Relaxed surfaces of Zr5BN4 (I4/m)

Miller indices refer to the conventional cell with roughly a = 7.4 Å, c = 4.7 Å. A slab's termination, or an adsorbate's site, needn't be the most stable one. Unless it was free, the lattice is the bulk crystal's, which may come from another functional.

A (001) slab with CO added as an adsorbate (4 B, 1 C, 16 N, 1 O and 20 Zr atoms), relaxed in RPBE with the first 20 atoms held:
42
Lattice="7.4077 0 0 0 7.4077 0 0 0 21.9923" pbc="T T F"
B 3.704 3.704 6.119
Zr 0 0 6.343
N 5.195 0.743 6.272
N 0.743 2.213 6.272
N 6.664 5.195 6.272
N 2.213 6.664 6.272
Zr 2.945 1.452 6.369
Zr 5.956 2.945 6.369
Zr 1.452 4.463 6.369
Zr 4.463 5.956 6.369
N 2.961 1.483 8.499
N 5.925 2.961 8.499
N 1.483 4.447 8.499
N 4.447 5.925 8.499
B 0 0 8.566
Zr 5.18 0.749 8.635
Zr 0.749 2.228 8.635
Zr 3.704 3.704 8.564
Zr 6.659 5.18 8.635
Zr 2.228 6.659 8.635
Zr 2.958 1.483 10.842
Zr 5.925 2.959 10.842
Zr 1.482 4.449 10.842
Zr 4.449 5.925 10.842
Zr 0 0 10.931
B 3.704 3.704 10.913
N 5.185 0.739 10.975
N 0.739 2.222 10.975
N 6.669 5.185 10.975
N 2.222 6.669 10.975
Zr 5.092 0.82 13.096
Zr 0.82 2.316 13.096
Zr 3.703 3.704 13.138
Zr 6.587 5.091 13.096
Zr 2.317 6.588 13.095
N 2.966 1.48 13.23
N 5.928 2.966 13.231
N 1.48 4.442 13.23
N 4.442 5.928 13.23
B 0.001 7.407 13.513
C 7.389 0.008 14.946
O 7.373 0.016 16.15

A (310) slab with CO added as an adsorbate (8 B, 1 C, 32 N, 1 O and 40 Zr atoms), relaxed in RPBE with the first 40 atoms held:
82
Lattice="9.3231 0 0 2.3308 11.7127 0 0 0 22.0567" pbc="T T F"
B 2.331 2.332 6.143
B 6.992 2.332 6.143
Zr 4.661 2.313 6.35
Zr 9.323 2.313 6.35
N 4.661 4.766 6.282
N 9.323 4.766 6.282
N 2.331 7.055 6.279
N 6.992 7.055 6.279
N 4.661 9.329 6.253
N 9.323 9.329 6.253
N 2.331 11.683 6.323
N 6.992 11.683 6.323
Zr 2.331 4.73 6.374
Zr 6.992 4.73 6.374
Zr 4.662 7.05 6.434
Zr 9.323 7.05 6.434
Zr 2.331 9.382 6.361
Zr 6.992 9.382 6.361
Zr 4.661 11.653 6.42
Zr 9.323 11.653 6.42
N 4.661 2.345 8.519
N 9.323 2.345 8.519
N 2.331 4.675 8.509
N 6.992 4.675 8.509
N 2.331 0.026 8.573
N 6.992 0.026 8.573
Zr 2.331 2.344 8.634
Zr 6.992 2.344 8.634
Zr 4.661 4.667 8.593
Zr 9.323 4.667 8.593
N 4.662 7.007 8.55
N 9.323 7.007 8.55
B 2.331 9.369 8.59
B 6.992 9.369 8.59
Zr 4.661 0.007 8.665
Zr 9.323 0.007 8.665
Zr 2.331 7.027 8.68
Zr 6.992 7.027 8.68
Zr 4.662 9.383 8.687
Zr 9.323 9.383 8.687
Zr 4.666 2.331 10.886
Zr 9.319 2.329 10.884
Zr 2.331 4.68 10.861
Zr 6.992 4.678 10.864
Zr 4.658 7.032 10.867
Zr 9.325 7.026 10.866
Zr 4.662 11.701 10.923
Zr 9.323 11.708 10.908
N 2.331 2.32 10.991
N 6.991 2.321 10.973
B 4.665 4.684 10.966
B 9.321 4.682 10.963
N 2.327 7.043 11.01
N 6.998 7.044 11.009
Zr 2.329 9.38 10.965
Zr 6.993 9.381 10.964
N 9.322 9.369 11.047
N 7 11.71 11.041
N 11.645 11.71 11.042
N 4.661 9.362 11.057
Zr 6.988 2.398 13.127
Zr 2.335 2.48 13.124
Zr 2.301 6.984 13.121
Zr 7.024 6.993 13.119
Zr 4.706 0.028 13.187
Zr 9.277 0.035 13.188
N 4.654 2.373 13.23
N 9.333 2.368 13.233
Zr 4.681 4.684 13.197
Zr 9.305 4.672 13.194
Zr 4.657 9.233 13.185
Zr 9.326 9.321 13.181
N 2.331 4.697 13.313
N 6.992 4.713 13.297
N 4.662 7.017 13.285
N 9.321 7.001 13.287
N 2.339 9.27 13.273
N 6.985 9.275 13.271
B 6.993 0.008 13.42
B 2.331 0.019 13.562
C 4.667 11.349 14.943
O 4.673 11.022 16.11

A (310) slab with CO added as an adsorbate (8 B, 1 C, 32 N, 1 O and 40 Zr atoms), relaxed in RPBE with the first 40 atoms held:
82
Lattice="9.3231 0 0 2.3308 11.7127 0 0 0 22.0567" pbc="T T F"
B 2.331 2.332 6.143
B 6.992 2.332 6.143
Zr 4.661 2.313 6.35
Zr 9.323 2.313 6.35
N 4.661 4.766 6.282
N 9.323 4.766 6.282
N 2.331 7.055 6.279
N 6.992 7.055 6.279
N 4.661 9.329 6.253
N 9.323 9.329 6.253
N 2.331 11.683 6.323
N 6.992 11.683 6.323
Zr 2.331 4.73 6.374
Zr 6.992 4.73 6.374
Zr 4.662 7.05 6.434
Zr 9.323 7.05 6.434
Zr 2.331 9.382 6.361
Zr 6.992 9.382 6.361
Zr 4.661 11.653 6.42
Zr 9.323 11.653 6.42
N 4.661 2.345 8.519
N 9.323 2.345 8.519
N 2.331 4.675 8.509
N 6.992 4.675 8.509
N 2.331 0.026 8.573
N 6.992 0.026 8.573
Zr 2.331 2.344 8.634
Zr 6.992 2.344 8.634
Zr 4.661 4.667 8.593
Zr 9.323 4.667 8.593
N 4.662 7.007 8.55
N 9.323 7.007 8.55
B 2.331 9.369 8.59
B 6.992 9.369 8.59
Zr 4.661 0.007 8.665
Zr 9.323 0.007 8.665
Zr 2.331 7.027 8.68
Zr 6.992 7.027 8.68
Zr 4.662 9.383 8.687
Zr 9.323 9.383 8.687
Zr 2.332 0.017 10.842
Zr 4.647 2.325 10.902
Zr 9.339 2.325 10.903
Zr 2.332 4.645 10.887
Zr 6.992 4.664 10.869
Zr 4.656 7.036 10.872
Zr 9.327 7.026 10.865
Zr 9.323 11.711 10.918
N 2.33 2.314 10.985
N 6.992 2.317 10.984
B 4.665 4.687 10.966
B 9.32 4.681 10.964
N 2.327 7.045 11.009
N 6.997 7.05 11.008
Zr 2.339 9.394 10.963
Zr 6.984 9.393 10.963
N 9.323 9.375 11.044
N 4.661 9.381 11.061
N 6.995 11.703 11.051
N 11.651 11.706 11.053
Zr 6.987 2.392 13.135
Zr 2.312 6.983 13.121
Zr 7.013 7 13.116
Zr 4.69 0.012 13.21
Zr 9.294 0.017 13.21
N 4.66 2.369 13.21
N 9.326 2.363 13.21
Zr 2.335 2.473 13.229
Zr 4.684 4.692 13.202
Zr 9.3 4.681 13.197
Zr 4.655 9.247 13.195
Zr 9.328 9.316 13.176
N 2.329 4.714 13.302
N 6.995 4.707 13.295
N 4.662 7.01 13.296
N 9.321 6.999 13.283
N 2.336 9.278 13.264
N 6.987 9.282 13.264
B 6.992 0.006 13.43
B 4.661 11.6 14
C 2.331 0.899 14.997
O 2.332 1.989 15.603

A (001) slab (5 B, 20 N and 25 Zr atoms), relaxed in r2SCAN:
50
Lattice="7.3602 0 0 0 7.3602 0 0 0 24.2579" pbc="T T F"
B 3.68 3.68 7.367
N 5.163 0.738 7.525
N 0.738 2.197 7.525
N 6.623 5.163 7.525
N 2.197 6.623 7.525
Zr 0 0 7.561
Zr 2.936 1.444 7.615
Zr 5.916 2.936 7.615
Zr 1.444 4.424 7.615
Zr 4.424 5.916 7.615
B 0 0 9.776
N 2.933 1.462 9.777
N 5.898 2.933 9.777
Zr 3.68 3.68 9.808
N 1.462 4.427 9.777
N 4.427 5.898 9.777
Zr 5.144 0.75 9.853
Zr 0.75 2.216 9.853
Zr 6.611 5.144 9.853
Zr 2.216 6.611 9.853
Zr 0 0 12.129
N 5.154 0.744 12.129
Zr 2.944 1.462 12.129
N 0.744 2.207 12.129
Zr 5.899 2.944 12.129
B 3.68 3.68 12.129
Zr 1.462 4.416 12.129
N 6.616 5.154 12.129
Zr 4.416 5.899 12.129
N 2.207 6.616 12.129
Zr 5.144 0.75 14.405
Zr 0.75 2.216 14.405
Zr 3.68 3.68 14.45
Zr 6.611 5.144 14.405
Zr 2.216 6.611 14.405
B 0 0 14.482
N 2.933 1.462 14.481
N 5.898 2.933 14.481
N 1.462 4.427 14.481
N 4.427 5.898 14.481
Zr 2.936 1.444 16.643
Zr 5.916 2.936 16.643
Zr 1.444 4.424 16.643
Zr 4.424 5.916 16.643
Zr 0 0 16.697
N 5.163 0.738 16.733
N 0.738 2.197 16.733
N 6.623 5.163 16.733
N 2.197 6.623 16.733
B 3.68 3.68 16.891
